Relaxed point defects in RhPSb (P21/c)

Each is one defect in a periodic cell, named by the atoms that it adds and removes. Nearby atoms may have rearranged, and its site needn't be the most stable one. Unless it was free, the lattice is the bulk crystal's, which may come from another functional.

One interstitial Sb atom (P24Rh24Sb25, charge +5), relaxed in r2SCAN+rVV10:
73
Lattice="1.1984 0 11.4333 8.7316 -6.183 -5.7012 8.7316 6.183 -5.7012" pbc="T T T"
P 16.097 0.869 -10.383
Sb 14.41 -0.758 -9.301
Rh 14.173 0.116 -6.813
P 16.297 -0.859 -6.62
Sb 13.158 -2.296 -6.469
Sb 10.403 2.181 -5.096
Sb 10.514 -3.815 -4.867
P 7.329 0.823 -4.67
P 13.572 0.859 -4.669
Rh 9.476 -0.139 -4.485
Rh 15.706 -0.075 -4.479
P 8.625 4.005 -4.109
Rh 6.707 -3.189 -3.955
Rh 12.947 -3.159 -3.973
Rh 6.641 2.977 -3.974
Rh 12.889 3.014 -3.921
P 8.829 -2.261 -3.775
Sb 5.689 -0.78 -3.599
Sb 11.902 -0.766 -3.586
Sb 10.572 3.392 -2.576
Sb 9.243 -5.401 -2.004
Sb 9.216 0.678 -1.981
Sb 15.491 0.778 -1.99
P 6.096 -3.928 -1.798
P 12.34 -3.833 -1.821
P 6.069 2.25 -1.84
P 12.56 2.082 -1.676
Rh 8.167 3.188 -1.665
Rh 8.222 -2.985 -1.63
Rh 5.441 0.119 -1.126
Rh 11.665 0.085 -1.07
Rh 17.889 0.131 -1.101
P 7.535 -0.877 -0.904
P 13.812 -0.841 -0.905
Sb 4.439 -2.293 -0.718
Sb 10.625 -2.308 -0.717
Sb 11.257 4.2 -0.077
Sb 8.048 2.358 0.818
Sb 7.972 -3.843 0.862
Sb 14.287 2.279 0.899
P 4.965 0.976 0.961
P 11.059 0.815 1.097
Rh 0.762 -0.05 1.168
Rh 6.998 -0.069 1.212
Rh 13.207 -0.104 1.236
Rh 10.391 -3.164 1.767
P 6.317 -2.209 1.931
P 12.531 -2.238 1.933
Rh 10.396 2.944 1.855
P 6.348 3.958 1.904
Sb 3.235 -0.533 2.037
P 12.711 3.909 2.049
Sb 9.383 -0.775 2.142
Sb 9.368 5.455 2.126
Sb 6.801 0.845 3.678
Sb 12.971 0.754 3.714
P 9.816 -3.913 3.91
P 9.788 2.245 3.937
Rh 11.948 -2.977 4.074
Rh 5.764 -2.95 4.077
Rh 5.743 3.225 4.062
Rh 11.977 3.22 4.07
Rh 9.154 0.11 4.629
Rh 2.99 0.246 4.571
P 5.158 -0.748 4.744
P 11.276 -0.855 4.784
Sb 8.138 3.902 4.933
Sb 8.169 -2.307 4.995
Sb 5.452 2.344 6.546
P 2.348 0.923 6.759
Rh 4.478 -0.089 6.905
Sb 4.233 0.807 9.403
P 2.567 -0.797 10.458

One interstitial Sb atom (P24Rh24Sb25, charge -1), loosely relaxed in r2SCAN+rVV10:
73
Lattice="1.1984 0 11.4333 8.7316 -6.183 -5.7012 8.7316 6.183 -5.7012" pbc="T T T"
P 16.02 0.826 -10.401
Sb 14.377 -0.778 -9.307
Rh 14.15 0.115 -6.824
P 16.287 -0.833 -6.625
Sb 13.134 -2.299 -6.455
Sb 10.547 -3.931 -4.957
Sb 10.488 2.362 -4.895
P 7.354 0.855 -4.689
P 13.597 0.918 -4.713
Rh 9.517 -0.028 -4.65
Rh 15.693 -0.076 -4.481
P 8.695 -2.372 -4.322
Rh 6.564 -3.226 -4.047
Rh 12.92 -3.182 -3.972
Rh 6.66 2.994 -3.962
Rh 12.887 3.014 -3.989
P 8.789 3.944 -3.806
Sb 5.66 -0.775 -3.632
Sb 11.999 -0.754 -3.625
P 9.763 -1.639 -2.727
Sb 9.376 0.905 -2.104
Sb 9.241 -5.447 -2.008
Sb 15.453 0.799 -1.993
P 6.101 -3.923 -1.848
P 12.353 -3.948 -1.801
P 6.05 2.268 -1.811
P 12.315 2.282 -1.806
Rh 8.205 3.235 -1.65
Rh 8.24 -3.125 -1.541
Rh 17.84 0.099 -1.095
Rh 5.266 0.154 -1.117
Rh 11.722 0.162 -1.086
Sb 7.578 -0.802 -0.91
P 13.815 -0.821 -0.925
Sb 4.403 -2.313 -0.776
Sb 10.623 3.882 -0.74
Sb 10.843 -2.342 -0.555
Sb 14.134 2.33 0.834
Sb 7.976 -3.855 0.898
Sb 7.926 2.343 0.854
P 11.033 0.851 1.033
P 4.782 0.854 1.051
Rh 0.718 -0.106 1.188
Rh 13.184 -0.082 1.226
Rh 6.88 -0.035 1.357
Rh 10.352 2.997 1.737
Rh 10.37 -3.232 1.806
P 6.277 -2.21 1.941
P 12.532 -2.248 1.918
P 12.488 3.944 1.901
P 6.3 3.955 1.924
Sb 3.126 -0.772 2.1
Sb 9.353 -0.775 2.101
Sb 9.355 5.407 2.113
Sb 12.958 0.803 3.688
Sb 6.713 0.808 3.779
P 9.791 -3.931 3.937
P 9.785 2.257 3.883
Rh 11.944 -2.99 4.035
Rh 5.679 -2.972 4.051
Rh 5.736 3.217 4.078
Rh 11.923 3.205 4.051
Rh 2.909 0.098 4.592
Rh 9.127 0.119 4.553
P 11.289 -0.812 4.695
P 5.039 -0.831 4.78
Sb 8.076 -2.294 4.903
Sb 8.13 3.864 4.98
Sb 5.464 2.318 6.563
P 2.299 0.826 6.753
Rh 4.433 -0.099 6.921
Sb 4.14 0.782 9.375
P 2.507 -0.842 10.465

One interstitial Sb atom (P24Rh24Sb25, charge +4, atomic moments summing to 0.8 μB), loosely relaxed in r2SCAN+rVV10:
73
Lattice="1.1984 0 11.4333 8.7316 -6.183 -5.7012 8.7316 6.183 -5.7012" pbc="T T T"
P 16.09 0.884 -10.445
Sb 14.436 -0.721 -9.368
Rh 14.188 0.157 -6.886
P 16.334 -0.758 -6.733
Sb 13.173 -2.271 -6.528
Sb 10.434 -3.833 -4.946
Sb 10.512 2.358 -4.926
P 13.614 0.928 -4.758
Rh 9.521 -0.063 -4.557
Rh 15.809 0.147 -4.613
P 7.415 0.894 -4.648
Rh 6.704 -3.159 -4.032
Rh 12.834 -3.227 -4.006
Rh 6.71 3.042 -4.005
Rh 12.917 3.026 -4.011
P 8.83 -2.196 -3.853
P 8.835 3.973 -3.859
Sb 15.123 -2.046 -3.823
Sb 5.699 -0.759 -3.663
Sb 11.918 -0.721 -3.657
Sb 9.248 -5.341 -2.086
Sb 9.271 0.817 -2.086
Sb 15.508 0.857 -2.043
P 6.117 -3.891 -1.891
P 6.111 2.289 -1.872
P 12.326 2.276 -1.862
P 12.236 -3.879 -1.797
Rh 8.241 -2.925 -1.716
Rh 8.256 3.249 -1.716
Rh 5.43 0.131 -1.216
Rh 11.67 0.138 -1.161
Rh 17.89 0.142 -1.158
P 7.563 -0.802 -1.046
P 13.802 -0.801 -0.95
Sb 4.448 -2.301 -0.815
Sb 10.625 -2.242 -0.782
Sb 10.659 3.899 -0.786
Sb 8.215 2.254 0.677
Sb 8.044 -3.709 0.785
P 4.544 0.744 0.794
Sb 14.228 2.356 0.817
P 11.101 0.882 1.008
Rh 0.748 -0.071 1.142
Rh 7.037 -0.121 1.1
Rh 13.219 -0.051 1.176
Rh 10.424 -3.12 1.709
Rh 10.456 3.034 1.71
P 6.318 -2.212 1.861
P 12.511 -2.149 1.903
P 12.57 3.969 1.895
Sb 9.468 5.503 2.043
Sb 3.068 -0.821 2.102
Sb 9.401 -0.716 2.095
P 6.018 1.631 2.163
Sb 12.98 0.824 3.669
P 9.835 -3.904 3.842
P 9.849 2.289 3.869
Rh 5.724 -2.95 4.021
Rh 11.955 -2.935 4.031
Rh 11.969 3.234 4.029
Rh 5.681 3.178 4.141
Sb 6.738 0.73 4.386
Rh 2.915 0.143 4.553
Rh 9.201 0.138 4.571
P 11.317 -0.804 4.736
P 4.947 -0.925 4.777
Sb 8.177 -2.318 4.914
Sb 8.18 3.911 4.936
P 2.367 0.929 6.692
Sb 5.47 2.398 6.66
Rh 4.473 -0.07 6.893
Sb 4.19 0.819 9.353
P 2.561 -0.816 10.438

One interstitial Sb atom (P24Rh24Sb25, charge +2, atomic moments summing to 0.7 μB), loosely relaxed in r2SCAN+rVV10:
73
Lattice="1.1984 0 11.4333 8.7316 -6.183 -5.7012 8.7316 6.183 -5.7012" pbc="T T T"
P 16.091 0.888 -10.447
Sb 14.433 -0.716 -9.372
Rh 14.186 0.15 -6.886
P 16.335 -0.767 -6.719
Sb 13.177 -2.283 -6.517
Sb 10.449 -3.84 -4.949
Sb 10.521 2.359 -4.933
P 13.61 0.916 -4.747
Rh 9.528 -0.064 -4.569
Rh 15.792 0.121 -4.603
P 7.425 0.897 -4.647
Rh 6.703 -3.153 -4.044
Rh 12.839 -3.24 -4.006
Rh 12.92 3.029 -4.015
Rh 6.716 3.05 -4.004
P 8.841 -2.204 -3.872
P 8.842 3.974 -3.871
Sb 5.69 -0.753 -3.67
Sb 11.924 -0.734 -3.652
Sb 9.251 -5.35 -2.083
Sb 9.274 0.819 -2.102
Sb 15.497 0.858 -2.053
P 6.121 -3.891 -1.893
P 6.12 2.289 -1.871
P 12.332 2.289 -1.865
P 12.241 -3.854 -1.79
Rh 8.247 -2.933 -1.74
Rh 8.27 3.248 -1.727
Rh 5.425 0.131 -1.23
Rh 17.883 0.148 -1.161
Rh 11.664 0.152 -1.162
P 7.571 -0.813 -1.097
P 13.798 -0.781 -0.954
Sb 4.452 -2.295 -0.819
Sb 10.615 -2.233 -0.784
Sb 10.662 3.905 -0.787
Sb 8.19 2.251 0.676
Sb 8.032 -3.726 0.771
P 4.573 0.739 0.828
Sb 14.224 2.367 0.807
Rh 7.102 -0.139 1.003
P 11.094 0.886 1.006
Rh 0.745 -0.071 1.14
Rh 13.213 -0.035 1.177
Rh 10.417 -3.111 1.706
Rh 10.45 3.033 1.699
P 6.33 -2.186 1.836
P 12.504 -2.137 1.904
P 12.558 3.972 1.892
Sb 6.418 4.059 1.869
Sb 9.45 5.495 2.046
Sb 3.073 -0.816 2.104
Sb 9.384 -0.709 2.082
P 5.985 1.458 2.276
Sb 12.982 0.828 3.668
P 9.827 -3.894 3.837
P 9.836 2.294 3.853
Rh 5.733 -2.931 4.011
Rh 11.95 -2.932 4.031
Rh 11.966 3.234 4.029
Rh 5.671 3.216 4.189
Sb 6.747 0.789 4.495
Rh 9.207 0.145 4.567
Rh 2.921 0.154 4.556
P 11.322 -0.798 4.728
P 4.967 -0.898 4.796
Sb 8.177 -2.303 4.902
Sb 8.175 3.918 4.935
P 2.351 0.925 6.701
Sb 5.46 2.398 6.686
Rh 4.438 -0.071 6.921
Sb 4.19 0.82 9.37
P 2.557 -0.812 10.436

One interstitial P atom (P25Rh24Sb24, charge +1), loosely relaxed in r2SCAN+rVV10:
73
Lattice="1.1984 0 11.4333 8.7316 -6.183 -5.7012 8.7316 6.183 -5.7012" pbc="T T T"
P 16.089 0.833 -10.412
Sb 14.397 -0.77 -9.359
Rh 14.174 0.108 -6.866
P 16.31 -0.826 -6.68
Sb 13.171 -2.314 -6.496
Sb 10.51 -3.864 -4.903
Sb 10.516 2.348 -4.927
P 7.366 0.859 -4.699
P 13.581 0.855 -4.727
Rh 9.519 -0.1 -4.598
Rh 15.715 -0.098 -4.53
Rh 6.702 -3.204 -3.993
Rh 12.921 -3.192 -4.004
Rh 6.692 3.004 -4.012
Rh 12.927 3.006 -4.015
P 8.85 -2.25 -3.858
P 8.825 3.951 -3.852
Sb 5.703 -0.773 -3.652
Sb 11.916 -0.774 -3.678
Sb 9.272 0.874 -2.231
Sb 9.266 -5.403 -2.049
Sb 15.479 0.778 -2.025
P 6.113 -3.935 -1.854
P 12.333 -3.924 -1.854
P 6.106 2.269 -1.86
P 12.347 2.283 -1.873
Rh 8.251 -2.984 -1.705
Rh 8.242 3.217 -1.699
Rh 5.447 0.123 -1.157
Rh 11.717 0.146 -1.229
P 7.566 -0.847 -1.086
Rh 17.885 0.088 -1.123
P 13.804 -0.833 -0.97
Sb 4.45 -2.309 -0.802
Sb 10.653 -2.302 -0.763
Sb 10.662 3.884 -0.799
P 9.274 -0.023 0.291
Sb 7.99 -3.88 0.777
Sb 14.213 2.334 0.832
Sb 8.007 2.384 0.822
P 11.129 1.017 0.907
P 4.855 0.852 0.985
Rh 0.773 -0.098 1.167
Rh 6.976 -0.089 1.249
Rh 13.154 -0.097 1.177
Rh 10.417 -3.288 1.737
Rh 10.424 3.038 1.722
P 6.332 -2.263 1.884
P 12.526 -2.256 1.874
P 6.289 3.96 1.889
P 12.562 3.961 1.894
Sb 3.191 -0.765 2.052
Sb 9.396 5.425 2.082
Sb 9.264 -1.119 2.425
Sb 6.747 0.807 3.702
Sb 12.971 0.788 3.668
P 9.842 -3.974 3.91
P 9.829 2.255 3.875
Rh 5.747 -2.986 4.033
Rh 11.966 -2.996 4.032
Rh 5.728 3.211 4.032
Rh 11.963 3.211 4.031
Rh 2.952 0.105 4.549
Rh 9.16 0.13 4.616
P 5.085 -0.836 4.74
P 11.323 -0.841 4.734
Sb 8.148 3.861 4.926
Sb 8.136 -2.357 4.992
Sb 5.478 2.334 6.519
P 2.358 0.81 6.693
Rh 4.496 -0.092 6.891
Sb 4.24 0.779 9.379
P 2.567 -0.836 10.455

One interstitial P atom (P25Rh24Sb24, charge +3), loosely relaxed in r2SCAN+rVV10:
73
Lattice="1.1984 0 11.4333 8.7316 -6.183 -5.7012 8.7316 6.183 -5.7012" pbc="T T T"
P 16.097 0.845 -10.423
Sb 14.411 -0.77 -9.347
Rh 14.162 0.097 -6.856
P 16.304 -0.808 -6.668
Sb 13.174 -2.325 -6.493
Sb 10.515 -3.864 -4.899
Sb 10.526 2.357 -4.941
P 13.573 0.846 -4.708
P 7.34 0.855 -4.723
Rh 9.503 -0.123 -4.562
Rh 15.709 -0.098 -4.518
Rh 6.698 -3.204 -4.006
Rh 12.926 -3.2 -3.997
Rh 6.702 2.998 -4.004
Rh 12.927 2.995 -4
P 8.823 3.972 -3.865
P 8.833 -2.267 -3.849
Sb 5.689 -0.777 -3.659
Sb 11.913 -0.793 -3.641
Sb 9.38 1.073 -2.313
Sb 9.262 -5.419 -2.052
Sb 15.47 0.78 -2.018
P 6.09 -3.958 -1.87
P 12.359 -3.941 -1.853
P 6.123 2.266 -1.855
P 12.327 2.284 -1.849
Rh 8.231 -3.035 -1.698
Rh 8.243 3.282 -1.695
Rh 5.499 0.111 -1.155
Rh 11.654 0.127 -1.155
Rh 17.886 0.1 -1.13
P 7.492 -1.013 -0.974
P 13.787 -0.842 -0.961
Sb 10.637 -2.375 -0.772
Sb 4.447 -2.326 -0.8
Sb 10.672 3.904 -0.756
P 9.242 0.026 -0.055
Sb 7.993 -3.888 0.811
Sb 14.205 2.327 0.832
Sb 7.998 2.389 0.798
P 4.871 0.851 0.995
P 11.134 0.939 1.066
Rh 0.777 -0.087 1.155
Rh 7.004 -0.115 1.204
Rh 13.175 -0.108 1.184
Rh 10.417 -3.243 1.727
Rh 10.412 3.014 1.732
P 6.335 -2.274 1.895
P 12.555 -2.265 1.892
P 6.294 3.96 1.895
P 12.552 3.956 1.894
Sb 3.191 -0.768 2.054
Sb 9.394 5.421 2.08
Sb 9.408 -0.951 2.295
Sb 6.743 0.797 3.684
Sb 12.964 0.779 3.688
P 9.833 -3.95 3.889
P 9.816 2.28 3.892
Rh 5.732 -2.987 4.038
Rh 11.96 -2.988 4.039
Rh 5.731 3.208 4.031
Rh 11.956 3.211 4.03
Rh 2.944 0.114 4.557
Rh 9.146 0.127 4.602
P 5.079 -0.837 4.743
P 11.315 -0.849 4.766
Sb 8.14 3.88 4.935
Sb 8.138 -2.336 4.96
Sb 5.491 2.325 6.526
P 2.349 0.828 6.707
Rh 4.488 -0.092 6.893
Sb 4.251 0.78 9.381
P 2.565 -0.834 10.45

One interstitial P atom (P25Rh24Sb24, charge -1), loosely relaxed in r2SCAN+rVV10:
73
Lattice="1.1984 0 11.4333 8.7316 -6.183 -5.7012 8.7316 6.183 -5.7012" pbc="T T T"
P 16.103 0.844 -10.413
Sb 14.447 -0.771 -9.34
Rh 14.181 0.116 -6.858
P 16.313 -0.821 -6.671
Sb 13.176 -2.308 -6.484
Sb 10.516 -3.864 -4.903
Sb 10.52 2.341 -4.923
P 7.367 0.85 -4.692
P 13.588 0.86 -4.71
Rh 9.53 -0.107 -4.601
Rh 15.72 -0.082 -4.527
Rh 6.698 -3.191 -4.021
Rh 12.915 -3.186 -3.998
Rh 6.701 3.004 -4.014
Rh 12.922 3.002 -4.008
P 8.849 -2.252 -3.868
P 8.833 3.949 -3.851
Sb 5.676 -0.775 -3.67
Sb 11.916 -0.768 -3.644
Sb 9.251 0.903 -2.254
Sb 9.259 -5.401 -2.054
Sb 15.472 0.779 -2.03
P 6.111 -3.923 -1.864
P 6.084 2.265 -1.87
P 12.334 2.259 -1.851
P 12.327 -3.927 -1.849
Rh 8.248 -2.994 -1.718
Rh 8.225 3.223 -1.699
P 7.543 -0.832 -1.16
Rh 5.378 0.132 -1.202
Rh 11.707 0.112 -1.184
Rh 17.878 0.101 -1.131
P 13.809 -0.833 -0.959
Sb 4.442 -2.302 -0.796
Sb 10.635 -2.298 -0.763
Sb 10.656 3.854 -0.773
P 9.098 -0.063 0.159
Sb 8.004 -3.833 0.8
Sb 7.999 2.336 0.815
Sb 14.218 2.32 0.82
P 4.842 0.853 0.961
P 11.134 0.847 1.11
Rh 0.772 -0.097 1.157
Rh 13.278 -0.115 1.186
Rh 6.902 -0.051 1.298
Rh 10.453 -3.244 1.735
Rh 10.419 2.994 1.739
P 12.592 -2.271 1.886
P 6.327 -2.229 1.899
P 12.546 3.934 1.885
P 6.303 3.962 1.885
Sb 3.187 -0.757 2.05
Sb 9.394 5.406 2.08
Sb 9.578 -0.926 2.358
Sb 6.753 0.792 3.708
Sb 12.981 0.795 3.671
P 9.832 -3.952 3.887
P 9.807 2.263 3.888
Rh 5.739 -2.989 4.036
Rh 11.973 -2.998 4.041
Rh 5.728 3.207 4.031
Rh 11.957 3.207 4.042
Rh 2.929 0.099 4.548
Rh 9.147 0.126 4.629
P 5.071 -0.842 4.739
P 11.334 -0.839 4.743
Sb 8.14 -2.327 4.949
Sb 8.137 3.87 4.93
Sb 5.498 2.307 6.511
P 2.342 0.818 6.694
Rh 4.467 -0.107 6.876
Sb 4.214 0.773 9.363
P 2.553 -0.834 10.443

One interstitial P atom (P25Rh24Sb24, charge +2, atomic moments summing to 0.7 μB), loosely relaxed in r2SCAN+rVV10:
73
Lattice="1.1984 0 11.4333 8.7316 -6.183 -5.7012 8.7316 6.183 -5.7012" pbc="T T T"
P 16.091 0.837 -10.415
Sb 14.402 -0.77 -9.352
Rh 14.171 0.105 -6.862
P 16.308 -0.822 -6.679
Sb 13.167 -2.314 -6.494
Sb 10.514 -3.868 -4.902
Sb 10.517 2.347 -4.926
P 7.355 0.86 -4.714
P 13.58 0.853 -4.72
Rh 9.516 -0.108 -4.58
Rh 15.713 -0.101 -4.528
Rh 6.702 -3.204 -3.995
Rh 12.924 -3.195 -4.002
Rh 6.695 3.001 -4.008
Rh 12.927 3.002 -4.01
P 8.847 -2.262 -3.859
P 8.827 3.955 -3.852
Sb 5.697 -0.773 -3.657
Sb 11.918 -0.78 -3.662
Sb 9.25 0.907 -2.236
Sb 9.265 -5.408 -2.048
Sb 15.473 0.777 -2.024
P 6.108 -3.941 -1.857
P 12.345 -3.933 -1.858
P 6.102 2.274 -1.858
P 12.336 2.282 -1.867
Rh 8.246 -2.994 -1.704
Rh 8.239 3.234 -1.696
Rh 5.459 0.12 -1.153
Rh 11.692 0.137 -1.196
P 7.531 -0.885 -1.085
Rh 17.882 0.09 -1.122
P 13.796 -0.836 -0.965
Sb 4.448 -2.315 -0.8
Sb 10.651 -2.334 -0.757
Sb 10.662 3.891 -0.791
P 9.33 -0.003 0.209
Sb 7.99 -3.888 0.779
Sb 14.213 2.335 0.832
Sb 8.013 2.394 0.814
P 4.863 0.852 0.989
P 11.155 1.026 0.955
Rh 0.774 -0.094 1.163
Rh 7.003 -0.102 1.202
Rh 13.158 -0.099 1.185
Rh 10.417 -3.281 1.735
Rh 10.426 3.046 1.727
P 6.335 -2.27 1.879
P 12.531 -2.256 1.883
P 6.291 3.959 1.887
P 12.566 3.966 1.897
Sb 3.19 -0.767 2.052
Sb 9.396 5.431 2.083
Sb 9.271 -1.098 2.395
Sb 6.748 0.807 3.682
Sb 12.969 0.787 3.681
P 9.839 -3.971 3.906
P 9.827 2.266 3.879
Rh 5.74 -2.986 4.031
Rh 11.959 -2.993 4.036
Rh 5.729 3.213 4.03
Rh 11.96 3.213 4.034
Rh 2.951 0.108 4.549
Rh 9.157 0.132 4.608
P 5.084 -0.835 4.735
P 11.321 -0.843 4.748
Sb 8.144 3.866 4.929
Sb 8.134 -2.354 4.984
Sb 5.481 2.337 6.522
P 2.358 0.815 6.696
Rh 4.498 -0.088 6.887
Sb 4.24 0.78 9.378
P 2.563 -0.837 10.453

One interstitial P atom (P25Rh24Sb24, charge +4, atomic moments summing to 0.7 μB), relaxed in r2SCAN+rVV10:
73
Lattice="1.1984 0 11.4333 8.7316 -6.183 -5.7012 8.7316 6.183 -5.7012" pbc="T T T"
P 16.096 0.846 -10.424
Sb 14.409 -0.763 -9.348
Rh 14.165 0.101 -6.856
P 16.303 -0.805 -6.674
Sb 13.172 -2.323 -6.493
Sb 10.516 -3.868 -4.905
Sb 10.526 2.361 -4.939
P 13.568 0.846 -4.707
P 7.334 0.854 -4.729
Rh 9.502 -0.122 -4.562
Rh 15.704 -0.1 -4.52
Rh 6.7 -3.203 -4.002
Rh 12.926 -3.204 -3.997
Rh 6.698 2.999 -4.002
Rh 12.925 2.996 -4
P 8.833 -2.273 -3.857
P 8.818 3.972 -3.868
Sb 5.685 -0.778 -3.662
Sb 11.907 -0.794 -3.637
Sb 9.336 1.053 -2.32
Sb 9.267 -5.422 -2.055
Sb 15.467 0.78 -2.019
P 6.096 -3.954 -1.866
P 12.367 -3.955 -1.862
P 6.116 2.272 -1.858
P 12.324 2.275 -1.849
Rh 8.241 -3.031 -1.701
Rh 8.241 3.278 -1.697
Rh 5.506 0.111 -1.151
Rh 11.623 0.122 -1.142
Rh 17.884 0.102 -1.128
P 7.501 -0.994 -1.018
P 13.779 -0.837 -0.96
Sb 10.645 -2.399 -0.771
Sb 4.448 -2.326 -0.798
Sb 10.671 3.892 -0.754
P 9.255 0.025 -0.035
Sb 7.994 -3.876 0.808
Sb 14.207 2.33 0.831
Sb 8.005 2.413 0.797
P 4.877 0.846 0.995
P 11.128 0.941 1.097
Rh 0.775 -0.09 1.155
Rh 7.027 -0.112 1.189
Rh 13.168 -0.104 1.181
Rh 10.422 -3.249 1.726
Rh 10.408 3.022 1.74
P 6.334 -2.263 1.895
P 12.557 -2.266 1.892
P 6.281 3.971 1.902
P 12.553 3.956 1.893
Sb 3.191 -0.769 2.055
Sb 9.392 5.429 2.086
Sb 9.439 -0.956 2.31
Sb 6.748 0.8 3.678
Sb 12.969 0.781 3.693
P 9.836 -3.954 3.89
P 9.816 2.282 3.897
Rh 5.731 -2.986 4.035
Rh 11.961 -2.989 4.035
Rh 5.727 3.213 4.031
Rh 11.956 3.21 4.031
Rh 2.95 0.111 4.556
Rh 9.145 0.125 4.601
P 5.084 -0.837 4.741
P 11.32 -0.848 4.77
Sb 8.138 3.881 4.937
Sb 8.136 -2.343 4.961
Sb 5.49 2.327 6.525
P 2.353 0.822 6.708
Rh 4.49 -0.095 6.89
Sb 4.253 0.774 9.38
P 2.564 -0.834 10.452

Rh in place of one Sb atom (P24Rh25Sb23, charge -2), relaxed in r2SCAN+rVV10:
72
Lattice="1.1984 0 11.4333 8.7316 -6.183 -5.7012 8.7316 6.183 -5.7012" pbc="T T T"
P 16.106 0.84 -10.43
Sb 14.424 -0.771 -9.376
Rh 14.178 0.091 -6.871
P 16.306 -0.852 -6.685
Sb 13.142 -2.289 -6.454
Sb 10.523 -3.833 -4.887
Sb 10.516 2.276 -4.912
P 7.369 0.835 -4.729
P 13.528 0.709 -4.645
Rh 9.462 -0.091 -4.537
Rh 15.752 -0.113 -4.531
Rh 6.706 -3.199 -4.011
Rh 12.96 -3.199 -4.008
Rh 6.7 2.99 -4.013
Rh 12.919 2.964 -3.998
P 8.85 3.919 -3.851
P 8.862 -2.231 -3.822
Sb 5.696 -0.776 -3.658
Rh 12.091 -0.577 -3.664
Sb 9.282 0.757 -2.076
Sb 15.479 0.77 -2.054
Sb 9.251 -5.424 -2.049
P 6.114 -3.948 -1.854
P 12.332 -3.931 -1.866
P 6.1 2.269 -1.857
P 12.326 2.256 -1.835
Rh 8.243 -3 -1.679
Rh 8.253 3.179 -1.695
P 13.704 -0.827 -1.163
Rh 5.451 0.102 -1.164
Rh 17.902 0.1 -1.147
Rh 11.623 0.169 -1.114
P 7.591 -0.845 -0.98
Sb 4.45 -2.337 -0.786
Sb 10.667 -2.288 -0.833
Sb 10.657 3.865 -0.783
Sb 7.996 -3.868 0.804
Sb 8.013 2.313 0.795
Sb 14.23 2.307 0.812
P 11.085 0.845 1.006
P 4.863 0.857 0.994
Rh 0.787 -0.104 1.158
Rh 6.995 -0.105 1.167
Rh 13.218 -0.099 1.18
Rh 10.415 -3.19 1.692
Rh 10.416 2.994 1.715
P 6.316 -2.264 1.867
P 12.553 -2.238 1.873
P 6.349 3.921 1.867
P 12.555 3.926 1.882
Sb 3.189 -0.776 2.047
Sb 9.415 -0.773 2.065
Sb 9.418 5.414 2.066
Sb 6.745 0.765 3.662
Sb 12.976 0.761 3.665
P 9.834 -3.931 3.851
P 9.823 2.246 3.863
Rh 5.741 -2.995 4.033
Rh 11.961 -2.991 4.03
Rh 5.741 3.175 4.012
Rh 11.965 3.188 4.034
Rh 2.934 0.098 4.547
Rh 9.144 0.1 4.544
P 5.072 -0.85 4.732
P 11.335 -0.847 4.811
Sb 8.165 -2.326 4.929
Sb 8.142 3.865 4.924
Sb 5.485 2.33 6.507
P 2.349 0.852 6.69
Rh 4.483 -0.101 6.881
Sb 4.24 0.778 9.377
P 2.571 -0.849 10.447

Rh in place of one Sb atom (P24Rh25Sb23, charge -1, atomic moments summing to 0.9 μB), relaxed in r2SCAN+rVV10:
72
Lattice="1.1984 0 11.4333 8.7316 -6.183 -5.7012 8.7316 6.183 -5.7012" pbc="T T T"
P 16.105 0.842 -10.431
Sb 14.426 -0.773 -9.367
Rh 14.17 0.092 -6.865
P 16.302 -0.851 -6.68
Sb 13.142 -2.297 -6.463
Sb 10.521 -3.837 -4.891
Sb 10.513 2.299 -4.912
P 13.503 0.717 -4.656
P 7.382 0.835 -4.722
Rh 9.498 -0.087 -4.537
Rh 15.727 -0.116 -4.527
Rh 6.71 -3.197 -4.014
Rh 12.955 -3.201 -4.005
Rh 6.706 2.99 -4.014
Rh 12.91 2.968 -3.993
P 8.861 -2.234 -3.825
P 8.847 3.927 -3.844
Sb 5.701 -0.774 -3.655
Rh 12.067 -0.616 -3.69
Sb 9.285 0.763 -2.067
Sb 15.48 0.771 -2.051
Sb 9.249 -5.422 -2.045
P 6.114 -3.945 -1.854
P 12.334 -3.94 -1.865
P 6.104 2.264 -1.858
P 12.334 2.252 -1.832
Rh 8.243 -2.995 -1.685
Rh 8.249 3.185 -1.689
Rh 5.453 0.104 -1.162
P 13.752 -0.839 -1.074
Rh 11.655 0.141 -1.14
Rh 17.899 0.099 -1.147
P 7.593 -0.843 -0.978
Sb 4.452 -2.332 -0.785
Sb 10.669 -2.3 -0.841
Sb 10.66 3.863 -0.786
Sb 7.988 -3.872 0.802
Sb 8.011 2.312 0.799
Sb 14.228 2.319 0.814
P 11.083 0.844 0.989
P 4.863 0.856 0.996
Rh 0.78 -0.1 1.16
Rh 6.995 -0.104 1.171
Rh 13.219 -0.101 1.169
Rh 10.409 -3.19 1.688
Rh 10.419 2.991 1.707
P 6.316 -2.263 1.865
P 12.546 -2.243 1.871
P 6.342 3.92 1.87
P 12.553 3.935 1.881
Sb 3.186 -0.771 2.048
Sb 9.414 -0.775 2.061
Sb 9.41 5.412 2.062
Sb 6.75 0.766 3.664
Sb 12.97 0.769 3.663
P 9.828 -3.934 3.846
P 9.827 2.249 3.861
Rh 5.741 -2.994 4.028
Rh 11.955 -2.989 4.028
Rh 5.741 3.18 4.017
Rh 11.965 3.193 4.031
Rh 2.934 0.094 4.547
Rh 9.157 0.102 4.553
P 5.072 -0.848 4.731
P 11.322 -0.844 4.782
Sb 8.163 -2.322 4.926
Sb 8.147 3.863 4.925
Sb 5.487 2.33 6.512
P 2.347 0.85 6.69
Rh 4.485 -0.097 6.88
Sb 4.241 0.779 9.376
P 2.569 -0.845 10.447
